Relaxed structures from a DFT study of the reaction O-H* + SiPh(OMe)3 → O-SiPh(OMe)2* + MeOH (first ligand exchange) on amorphous SiO2 with 4.1 OH per nm²

They can include metastable forms and reference structures, such as a clean host or a free molecule. Learned potentials proposed many of the starting structures, and made any amorphous part.

A slab (C8H22O62Si30), relaxed in r2SCAN+rVV10 with the first 34 atoms held:
122
Lattice="12.0481 0 0 -0.1842 12.0409 0 0 0 30" pbc="T T F"
H 6.495 8.504 6
H 1.397 2.37 6.221
H 5.891 4.253 6.189
H 11.44 11.547 6.236
O 0.269 11.59 6.618
O 0.771 2.226 6.933
O 8.161 3.645 7.092
H 10.634 4.226 7.212
Si 6.606 3.958 7.436
Si 6.571 8.685 7.449
Si 0.771 0.764 7.654
O 7.192 10.182 7.744
H 2.94 4.14 7.884
Si 9.444 3.98 8.027
O 5.941 2.668 8.148
O 7.549 7.546 8.092
O 5.076 8.57 8.086
O 2.237 0.405 8.21
O 6.488 5.182 8.481
O 9.145 0.083 8.704
O 11.695 0.874 8.784
O 9.067 5.368 8.81
O 3.884 10.753 8.875
O 9.703 2.679 8.951
Si 7.654 6.183 8.968
Si 7.948 10.878 9
Si 3.326 0.06 9.346
Si 10.2 1.178 9.301
Si 4.285 9.267 9.312
O 8.806 9.659 9.647
O 2.968 8.441 9.835
O 6.863 11.426 10.101
O 5.329 9.28 10.562
O 2.308 11.819 10.685
Si 3.013 4.291 9.327
O 3.01 5.887 9.457
O 4.471 1.164 9.661
Si 5.364 2.516 9.67
O 4.382 3.747 9.988
O 1.804 3.575 10.139
O 7.319 6.418 10.536
Si 2.846 7.018 10.566
O 6.52 2.625 10.818
O 10.343 1.094 10.902
Si 9.194 9.475 11.217
O 1.395 6.791 11.256
O 11.724 3.275 11.537
O 10.678 9.997 11.511
O 4.128 7.027 11.575
Si 1.292 3.308 11.655
O 8.994 7.961 11.718
Si 7.104 11.49 11.706
O 9.034 3.186 11.764
Si 10.444 2.368 11.908
Si 4.954 8.399 11.909
O 7.955 0.864 12.042
Si 7.606 2.437 12.012
Si 7.649 7.084 11.965
Si 2.006 0.281 12.14
O 8.176 10.363 12.103
O 1.943 1.915 12.216
O 0.332 11.781 12.37
O 6.398 7.991 12.495
O 1.691 4.579 12.609
Si 1.176 6.122 12.723
O 5.861 11.316 12.727
O 3.962 9.26 12.844
Si 11.422 10.579 12.823
O 7.934 6.049 13.171
O 11.709 6.138 13.324
O 2.761 11.627 13.273
O 10.704 1.843 13.4
O 0.219 9.318 13.378
O 7.139 2.765 13.53
O 1.957 7.188 13.681
O 10.376 11.231 13.896
Si 3.367 10.276 13.955
H 3.943 2.441 14.448
Si 1.173 8.451 14.363
Si 5.953 11.275 14.378
Si 10.323 0.706 14.487
H 5.45 4.393 14.608
H 8.032 10.467 14.593
Si 8.253 6.454 14.724
O 9.723 7.159 14.749
O 8.757 0.94 14.817
Si 11.218 6.579 14.823
O 6.231 0.73 14.942
Si 7.398 1.846 14.879
O 2.286 9.491 14.884
O 7.13 10.261 14.87
O 4.572 10.673 14.936
C 3.625 3.33 14.98
C 4.476 4.426 15.081
H 7.051 8.335 15.131
O 7.135 7.399 15.377
O 0.163 7.734 15.423
H 1.697 2.526 15.453
C 2.361 3.38 15.555
O 8.353 5.103 15.63
O 11.27 0.852 15.777
O 11.214 5.278 15.799
C 4.081 5.558 15.786
H 9.262 4.879 15.881
H 4.756 6.402 15.872
H 7.529 3.689 16.089
H 11.328 1.734 16.189
O 7.319 2.743 16.196
C 1.936 4.522 16.251
C 2.822 5.602 16.37
Si 0.226 4.651 16.901
H 2.518 6.486 16.921
O 11.599 3.182 17.224
O 0.238 5.596 18.219
H 10.834 7.079 18.151
H 1.003 2.153 18.318
C -0.038 2.469 18.405
H 11.373 1.592 18.495
H 10.272 5.512 18.784
C 11.115 6.209 18.751
H 11.894 3.1 19.288
H 11.34 6.538 19.764

A slab (C8H22O62Si30), relaxed in r2SCAN+rVV10 with the first 34 atoms held:
122
Lattice="12.0481 0 0 -0.1842 12.0409 0 0 0 30" pbc="T T F"
H 6.495 8.504 6
H 1.397 2.37 6.221
H 5.891 4.253 6.189
H 11.44 11.547 6.235
O 0.269 11.591 6.618
O 0.771 2.226 6.933
O 8.161 3.645 7.092
H 10.633 4.226 7.212
Si 6.606 3.958 7.436
Si 6.571 8.685 7.449
Si 0.771 0.764 7.654
O 7.192 10.182 7.744
H 2.94 4.14 7.884
Si 9.444 3.98 8.027
O 5.941 2.668 8.148
O 7.549 7.546 8.092
O 5.076 8.57 8.086
O 2.237 0.405 8.21
O 6.488 5.182 8.481
O 9.145 0.083 8.704
O 11.695 0.874 8.784
O 9.067 5.368 8.81
O 3.884 10.753 8.875
O 9.703 2.679 8.951
Si 7.654 6.183 8.968
Si 7.948 10.878 9.001
Si 3.326 0.06 9.346
Si 10.2 1.178 9.301
Si 4.285 9.267 9.312
O 8.806 9.659 9.647
O 2.968 8.441 9.835
O 6.863 11.426 10.101
O 5.329 9.28 10.562
O 2.308 11.819 10.685
Si 3.02 4.293 9.325
O 3.03 5.889 9.441
O 4.471 1.163 9.659
Si 5.362 2.513 9.665
O 4.388 3.747 9.991
O 1.812 3.579 10.137
O 7.326 6.422 10.537
Si 2.851 7.014 10.555
O 6.521 2.607 10.81
O 10.33 1.093 10.904
O 1.393 6.776 11.224
Si 9.192 9.473 11.22
O 11.727 3.27 11.515
O 10.663 10.022 11.526
O 4.13 7.02 11.568
O 9.026 3.183 11.75
Si 1.294 3.311 11.652
O 8.999 7.962 11.724
Si 7.096 11.484 11.702
Si 10.443 2.377 11.899
Si 4.959 8.39 11.906
Si 7.604 2.435 12.003
Si 7.66 7.071 11.976
Si 2 0.281 12.141
O 7.936 0.856 12.086
O 8.164 10.356 12.105
O 1.948 1.918 12.215
O 0.32 11.801 12.383
O 6.401 7.979 12.496
O 1.684 4.583 12.606
Si 1.157 6.129 12.698
O 5.838 11.288 12.699
O 3.962 9.246 12.844
Si 11.389 10.615 12.845
O 7.951 6.024 13.161
O 11.692 6.149 13.283
O 2.755 11.615 13.269
O 10.696 1.875 13.398
O 0.173 9.359 13.423
O 7.122 2.786 13.517
O 1.932 7.21 13.644
O 10.322 11.291 13.893
Si 3.354 10.258 13.951
H 4.21 2.673 14.246
Si 5.943 11.241 14.344
H 5.618 4.703 14.424
Si 1.139 8.452 14.362
H 8.015 10.387 14.436
Si 10.327 0.766 14.511
Si 8.27 6.337 14.748
Si 7.361 1.851 14.844
C 3.88 3.514 14.847
Si 11.248 6.498 14.83
O 9.742 7.035 14.81
O 7.146 10.265 14.838
O 6.226 0.711 14.88
O 8.784 1.093 14.921
O 2.273 9.479 14.879
O 4.566 10.661 14.93
C 4.674 4.654 14.956
H 7.109 8.26 15.128
H 2.017 2.589 15.359
O 7.167 7.329 15.385
O 0.156 7.707 15.416
C 2.641 3.472 15.476
O 8.426 4.999 15.598
O 11.455 5.181 15.733
C 4.247 5.733 15.724
O 11.315 0.87 15.767
H 7.769 4.325 15.831
H 4.881 6.607 15.816
H 11.451 1.748 16.182
O 7.13 2.778 16.167
C 2.178 4.564 16.223
H 6.208 2.883 16.424
C 3.01 5.684 16.352
Si 0.446 4.612 16.852
H 2.673 6.533 16.937
O 11.946 3.089 17.175
O 0.408 5.544 18.18
H 11.17 7.167 18.177
H 0.098 1.368 18.269
C 0.447 2.398 18.308
H 1.54 2.407 18.278
H 10.373 5.597 18.416
C 11.267 6.184 18.643
H 0.109 2.866 19.234
H 11.35 6.307 19.722
